Relaxed structures: Immm RbO(001) on F-43m BAs(110)

2 cells of RbO(001) on 3 of BAs(110), with [010] along [1-1-2]; the film is strained by +0.0% and −1.6% in the plane and +0.9% along its normal. The learned potential PET-MAD placed the film on the substrate, for up to three pairs of terminations. DFT then relaxed up to 6 Å on each side of the interface, with the rest of the substrate held and the rest of the film rigid, and the same atoms of each slab alone.

The interface (42 As, 42 B, 24 O and 24 Rb atoms), relaxed in r2SCAN+rVV10:
132
Lattice="3.3803 4.7805 0 -6.7606 4.7805 0 0 0 60.48" pbc="T T F"
As -0.003 1.116 7.277
As -3.384 5.897 7.277
As -0.003 5.897 7.277
B -1.693 2.119 7.804
B -5.073 6.899 7.804
B -1.693 6.899 7.804
As -5.071 3.611 9.118
As -1.69 3.611 9.118
As 1.69 3.611 9.118
B -3.381 4.776 9.103
B -0.001 4.776 9.103
B -3.381 9.556 9.103
As 0.003 1.188 10.804
B -1.688 2.383 10.821
As -3.378 5.969 10.804
As 0.003 5.969 10.804
B -5.068 7.164 10.821
B -1.688 7.164 10.821
B 0 0 12.497
As -5.07 3.585 12.497
As -1.69 3.585 12.497
As 1.69 3.585 12.497
B -3.38 4.78 12.497
B 0 4.78 12.497
As 0 1.195 14.187
B -1.69 2.39 14.187
B 1.69 2.39 14.187
As -3.38 5.976 14.187
As 0 5.976 14.187
B -1.69 7.171 14.187
B 0 0 15.877
As -5.07 3.585 15.877
As -1.69 3.585 15.877
As 1.69 3.585 15.877
B -3.38 4.78 15.877
B 0 4.78 15.877
As 0 1.195 17.567
B -1.69 2.39 17.567
B 1.69 2.39 17.567
As -3.38 5.976 17.567
As 0 5.976 17.567
B -1.69 7.171 17.567
B 0 0 19.257
As -5.07 3.585 19.257
As -1.69 3.585 19.257
As 1.69 3.585 19.257
B -3.38 4.78 19.257
B 0 4.78 19.257
As 0 1.195 20.947
B -1.69 2.39 20.947
B 1.69 2.39 20.947
As -3.38 5.976 20.947
As 0 5.976 20.947
B -1.69 7.171 20.947
B 0 0 22.637
As -5.07 3.585 22.637
As -1.69 3.585 22.637
As 1.69 3.585 22.637
B -3.38 4.78 22.637
B 0 4.78 22.637
As 0 1.195 24.328
B -1.69 2.39 24.328
B 1.69 2.39 24.328
As -3.38 5.976 24.328
As 0 5.976 24.328
B -1.69 7.171 24.328
As -1.69 3.579 26.032
As 1.691 3.579 26.027
B -3.379 4.77 26.002
B 0.001 4.77 26.002
As -1.69 8.36 26.027
B -3.381 9.552 26.003
As -0.002 1.203 27.708
B -1.692 2.384 27.726
As -3.38 5.981 27.705
As -0.003 5.981 27.707
B -5.071 7.159 27.713
B -1.692 7.16 27.711
B -3.379 4.492 29.034
B -0.016 4.484 29.026
B -3.387 9.267 29.024
As 1.678 3.503 29.54
As -1.687 8.283 29.538
As -1.699 3.502 29.577
Rb 0.105 5.797 32.446
Rb -3.382 7.988 32.583
O 1.309 3.953 34.228
O 2.175 5.126 34.202
O -2.017 6.295 34.235
O -1.196 7.501 34.223
Rb 0.035 2.162 35.767
Rb -3.328 4.536 35.776
Rb 0.075 5.728 35.912
Rb -3.309 8.124 35.914
O -2.071 2.753 37.629
O -1.214 3.965 37.625
O -5.455 5.144 37.618
O -4.597 6.357 37.61
Rb 0.046 2.167 39.324
Rb -3.334 4.558 39.324
Rb 0.047 5.754 39.409
Rb -3.333 8.145 39.409
O 1.289 3.95 41.135
O 2.186 5.168 41.139
O -2.091 6.341 41.135
O -1.194 7.558 41.139
Rb 0.046 5.753 42.867
Rb -3.334 8.143 42.867
Rb 0.047 2.169 42.952
Rb -3.333 4.559 42.952
O -2.091 2.755 44.678
O -1.194 3.973 44.682
O -5.472 5.146 44.678
O -4.575 6.363 44.682
Rb 0.046 2.167 46.41
Rb -3.334 4.558 46.41
Rb 0.047 5.754 46.495
Rb -3.333 8.145 46.495
O 1.3 3.941 48.203
O 2.167 5.17 48.21
O -2.08 6.331 48.203
O -1.213 7.56 48.21
Rb 0.045 2.167 49.923
Rb -3.335 4.557 49.923
Rb 0.041 5.749 50.002
Rb -3.339 8.139 50.002
O -2.081 2.74 51.646
O -5.461 5.131 51.646
O -1.211 3.975 51.661
O -4.592 6.365 51.661
Rb 0.039 2.151 53.217
Rb -3.342 4.541 53.217

The strained slab of Immm RbO(001) alone (24 O and 24 Rb atoms), relaxed in r2SCAN+rVV10:
48
Lattice="3.3803 4.7805 0 -6.7606 4.7805 0 0 0 34.56" pbc="T T F"
Rb 0.033 5.772 6.99
Rb -3.347 8.163 6.99
O 1.293 3.969 8.516
O 2.16 5.195 8.51
O -2.087 6.359 8.516
O -1.22 7.585 8.51
Rb 0.04 2.19 10.165
Rb -3.34 4.58 10.165
Rb 0.039 5.779 10.286
Rb -3.342 8.169 10.286
O -2.08 2.776 11.978
O -1.216 3.998 11.976
O -5.46 5.167 11.978
O -4.596 6.388 11.976
Rb 0.043 2.192 13.694
Rb -3.337 4.582 13.694
Rb 0.044 5.779 13.779
Rb -3.336 8.169 13.779
O 1.286 3.975 15.505
O 2.183 5.192 15.509
O -2.094 6.365 15.505
O -1.197 7.582 15.509
Rb 0.043 5.777 17.237
Rb -3.338 8.167 17.237
Rb 0.044 2.193 17.322
Rb -3.336 4.584 17.322
O -2.094 2.78 19.048
O -5.475 5.17 19.048
O -1.197 3.997 19.052
O -4.578 6.387 19.052
Rb 0.043 2.192 20.78
Rb -3.337 4.582 20.78
Rb 0.044 5.779 20.865
Rb -3.336 8.169 20.865
O 1.297 3.966 22.573
O 2.164 5.194 22.58
O -2.083 6.356 22.573
O -1.216 7.585 22.58
Rb 0.042 2.191 24.293
Rb -3.338 4.581 24.293
Rb 0.038 5.774 24.372
Rb -3.342 8.164 24.372
O -2.084 2.765 26.017
O -1.214 4 26.031
O -5.464 5.155 26.017
O -4.595 6.39 26.031
Rb 0.036 2.176 27.587
Rb -3.345 4.566 27.587
